Relaxed crystal structures

LiCoRuO4 (Imma), relaxed in r2SCAN:
{"group": "Imma", "cell": {"a": 5.881, "b": 5.849, "c": 8.26}, "sites": [["Li", "4d", 0.25, 0.25, 0.75], ["Ru", "4a", 0, 0, 0], ["Co", "4e", 0, 0.25, 0.3614], ["O", "8h", 0, -0.0051, 0.23], ["O", "8i", 0.2361, 0.25, 0.0012]]}

Pb2FeRuO6 (C2/m), relaxed in r2SCAN:
{"group": "C2/m", "cell": {"a": 9.633, "b": 5.581, "c": 5.613, "beta": 125.48}, "sites": [["Pb", "4i", 0.2499, 0, 0.7425], ["Fe", "2a", 0, 0, 0], ["Ru", "2d", 0, 0.5, 0.5], ["O", "4i", 0.2536, 0, 0.2035], ["O", "8j", 0.0293, 0.2534, 0.2833]]}

BaPbLa2Ni2Ru2O12 (R3), relaxed in r2SCAN:
{"group": "R3", "cell": {"a": 5.622, "c": 27.045}, "sites": [["La", "3a", 0, 0, 0.125], ["La", "3a", 0, 0, 0.6214], ["Ba", "3a", 0, 0, 0.3744], ["Pb", "3a", 0, 0, 0.8722], ["Ni", "3a", 0, 0, -0.0019], ["Ni", "3a", 0, 0, 0.4989], ["Ru", "3a", 0, 0, 0.2487], ["Ru", "3a", 0, 0, 0.7487], ["O", "9b", 0.5729, 0.0129, 0.125], ["O", "9b", 0.466, 0.9931, 0.3747], ["O", "9b", 0.5749, 0.009, 0.6227], ["O", "9b", 0.4441, 0.9914, 0.8743]]}

SrPbLa2Ni2Ru2O12 (P-1), relaxed in r2SCAN:
{"group": "P-1", "cell": {"a": 5.556, "b": 9.726, "c": 18.246, "alpha": 80.02, "beta": 89.76, "gamma": 89.53}, "sites": [["Sr", "2i", 0.2416, 0.1862, 0.1923], ["Sr", "2i", 0.2532, 0.3141, 0.8084], ["Pb", "2i", 0.2421, 0.6796, 0.6927], ["Pb", "2i", 0.2518, 0.8205, 0.3067], ["La", "2i", 0.2443, 0.9361, 0.9346], ["La", "2i", 0.2474, 0.0641, 0.5669], ["La", "2i", 0.2475, 0.4352, 0.4335], ["La", "2i", 0.249, 0.563, 0.0662], ["Ni", "2i", 0.2495, 0.8748, 0.1249], ["Ni", "2i", 0.2507, 0.1234, 0.3745], ["Ni", "2i", 0.2512, 0.3753, 0.6253], ["Ni", "2i", 0.2522, 0.6244, 0.8746], ["Ru", "2i", 0.2498, 0.5011, 0.249], ["Ru", "2i", 0.2524, 0.2504, 0.0001], ["Ru", "2i", 0.2522, 0.7504, 0.5], ["Ru", "2i", 0.254, 0.0003, 0.7506], ["O", "2i", 0.0267, 0.0408, 0.3073], ["O", "2i", 0.0283, 0.5431, 0.8083], ["O", "2i", 0.0352, 0.8508, 0.5574], ["O", "2i", 0.0367, 0.2978, 0.5522], ["O", "2i", 0.0378, 0.7952, 0.0523], ["O", "2i", 0.0391, 0.585, 0.3141], ["O", "2i", 0.0404, 0.3458, 0.0609], ["O", "2i", 0.0466, 0.0854, 0.817], ["O", "2i", 0.2015, 0.575, 0.5684], ["O", "2i", 0.2063, 0.0729, 0.0667], ["O", "2i", 0.2144, 0.3221, 0.3181], ["O", "2i", 0.2195, 0.8243, 0.8205], ["O", "2i", 0.2853, 0.6772, 0.1795], ["O", "2i", 0.2901, 0.1784, 0.6814], ["O", "2i", 0.296, 0.4287, 0.9345], ["O", "2i", 0.2998, 0.927, 0.433], ["O", "2i", 0.4475, 0.4138, 0.1802], ["O", "2i", 0.4517, 0.9127, 0.6828], ["O", "2i", 0.4538, 0.7066, 0.9506], ["O", "2i", 0.455, 0.1496, 0.9384], ["O", "2i", 0.4545, 0.2039, 0.4507], ["O", "2i", 0.4633, 0.6443, 0.4432], ["O", "2i", 0.4648, 0.9577, 0.1949], ["O", "2i", 0.4709, 0.4607, 0.6941]]}

BaPbLa2Ni2Ru2O12 (R-3), relaxed in r2SCAN:
{"group": "R-3", "cell": {"a": 5.629, "c": 53.982}, "sites": [["Ba", "6c", 0, 0, 0.0641], ["La", "6c", 0, 0, 0.1886], ["La", "6c", 0, 0, 0.3115], ["Pb", "6c", 0, 0, 0.4368], ["Ru", "3a", 0, 0, 0], ["Ru", "3b", 0, 0, 0.5], ["Ru", "6c", 0, 0, 0.2498], ["Ni", "6c", 0, 0, 0.1252], ["Ni", "6c", 0, 0, 0.3752], ["O", "18f", 0.5352, 0.0152, 0.0617], ["O", "18f", 0.4346, 0.9979, 0.1861], ["O", "18f", 0.5616, 0.0004, 0.314], ["O", "18f", 0.4359, 0.9812, 0.439]]}

Ba2LaBiNi2Ru2O12 (R-3), relaxed in r2SCAN:
{"group": "R-3", "cell": {"a": 5.646, "c": 54.403}, "sites": [["Ba", "6c", 0, 0, 0.062], ["Bi", "6c", 0, 0, 0.1821], ["La", "6c", 0, 0, 0.3126], ["Ba", "6c", 0, 0, 0.4378], ["Ni", "3a", 0, 0, 0], ["Ni", "3b", 0, 0, 0.5], ["Ni", "6c", 0, 0, 0.2497], ["Ru", "6c", 0, 0, 0.1242], ["Ru", "6c", 0, 0, 0.3745], ["O", "18f", 0.5245, -0.0006, 0.0606], ["O", "18f", 0.4434, 0.0269, 0.1849], ["O", "18f", 0.5528, 0.9809, 0.3142], ["O", "18f", 0.4766, 0.0075, 0.4385]]}

SrPbLa2Ni2Ru2O12 (P-1), relaxed in r2SCAN:
{"group": "P-1", "cell": {"a": 5.562, "b": 5.566, "c": 18.285, "alpha": 90.11, "beta": 98.64, "gamma": 119.34}, "sites": [["Sr", "2i", 0.1324, 0.0738, 0.1892], ["Pb", "2i", 0.1429, 0.5792, 0.6884], ["La", "2i", 0.3722, 0.1892, 0.5635], ["La", "2i", 0.3718, 0.6872, 0.0626], ["Ni", "1a", 0, 0, 0], ["Ni", "1g", 0, 0.5, 0.5], ["Ni", "2i", 0.4993, 0.7518, 0.2498], ["Ru", "2i", 0.2482, 0.6191, 0.8744], ["Ru", "2i", 0.2493, 0.1222, 0.375], ["O", "2i", 0.0967, 0.8491, 0.4472], ["O", "2i", 0.1019, 0.3513, 0.9487], ["O", "2i", 0.1356, 0.0181, 0.6755], ["O", "2i", 0.1408, 0.5363, 0.1735], ["O", "2i", 0.2089, 0.8825, 0.9388], ["O", "2i", 0.2165, 0.3806, 0.4425], ["O", "2i", 0.3131, 0.8827, 0.3148], ["O", "2i", 0.3158, 0.3732, 0.8176], ["O", "2i", 0.3705, 0.2325, 0.0689], ["O", "2i", 0.3715, 0.7413, 0.5679], ["O", "2i", 0.3888, 0.9045, 0.8066], ["O", "2i", 0.399, 0.4172, 0.3094]]}

SrPbAc2Ni2Ru2O12 (P-1), relaxed in r2SCAN:
{"group": "P-1", "cell": {"a": 5.582, "b": 5.594, "c": 18.547, "alpha": 81.42, "beta": 81.37, "gamma": 60.72}, "sites": [["Sr", "2i", 0.0606, 0.0698, 0.8099], ["Pb", "2i", 0.4436, 0.4242, 0.6893], ["Ni", "1a", 0, 0, 0], ["Ni", "1h", 0.5, 0.5, 0.5], ["Ni", "2i", 0.2503, 0.2493, 0.2499], ["Ac", "2i", 0.1907, 0.1892, 0.4353], ["Ac", "2i", 0.3107, 0.3109, 0.0638], ["Ru", "2i", 0.1213, 0.1253, 0.6267], ["Ru", "2i", 0.3776, 0.377, 0.8729], ["O", "2i", 0.0002, 0.1172, 0.3151], ["O", "2i", 0.0406, 0.5442, 0.8235], ["O", "2i", 0.0811, 0.5848, 0.308], ["O", "2i", 0.1795, 0.6488, 0.9472], ["O", "2i", 0.2001, 0.7129, 0.4304], ["O", "2i", 0.2407, 0.1421, 0.9364], ["O", "2i", 0.2542, 0.3585, 0.5606], ["O", "2i", 0.2987, 0.7962, 0.0704], ["O", "2i", 0.3235, 0.85, 0.554], ["O", "2i", 0.4239, 0.9065, 0.1939], ["O", "2i", 0.4545, 0.9736, 0.6778], ["O", "2i", 0.4971, 0.377, 0.1819]]}

BaPbAc2Ni2Ru2O12 (R-3), relaxed in r2SCAN:
{"group": "R-3", "cell": {"a": 5.645, "c": 54.983}, "sites": [["Ba", "6c", 0, 0, 0.0634], ["Ac", "6c", 0, 0, 0.1882], ["Ac", "6c", 0, 0, 0.3122], ["Pb", "6c", 0, 0, 0.4369], ["Ni", "3a", 0, 0, 0], ["Ni", "3b", 0, 0, 0.5], ["Ni", "6c", 0, 0, 0.2499], ["Ru", "6c", 0, 0, 0.1252], ["Ru", "6c", 0, 0, 0.3752], ["O", "18f", 0.5166, 0.9978, 0.0613], ["O", "18f", 0.4661, 0.0133, 0.1868], ["O", "18f", 0.5203, 0.9865, 0.3132], ["O", "18f", 0.4519, 0.0015, 0.4394]]}

La2NiRuO6 (P21/c), relaxed in r2SCANh:
{"group": "P2_1/n", "cell": {"a": 5.582, "b": 5.567, "c": 7.86, "beta": 89.86}, "sites": [["La", "4e", 0.9918, 0.0504, 0.2491], ["Ni", "2b", 0.5, 0, 0], ["Ru", "2c", 0, 0.5, 0], ["O", "4e", 0.0837, 0.4922, 0.2465], ["O", "4e", 0.7093, 0.3, 0.0408], ["O", "4e", 0.2048, 0.2123, 0.9524]]}
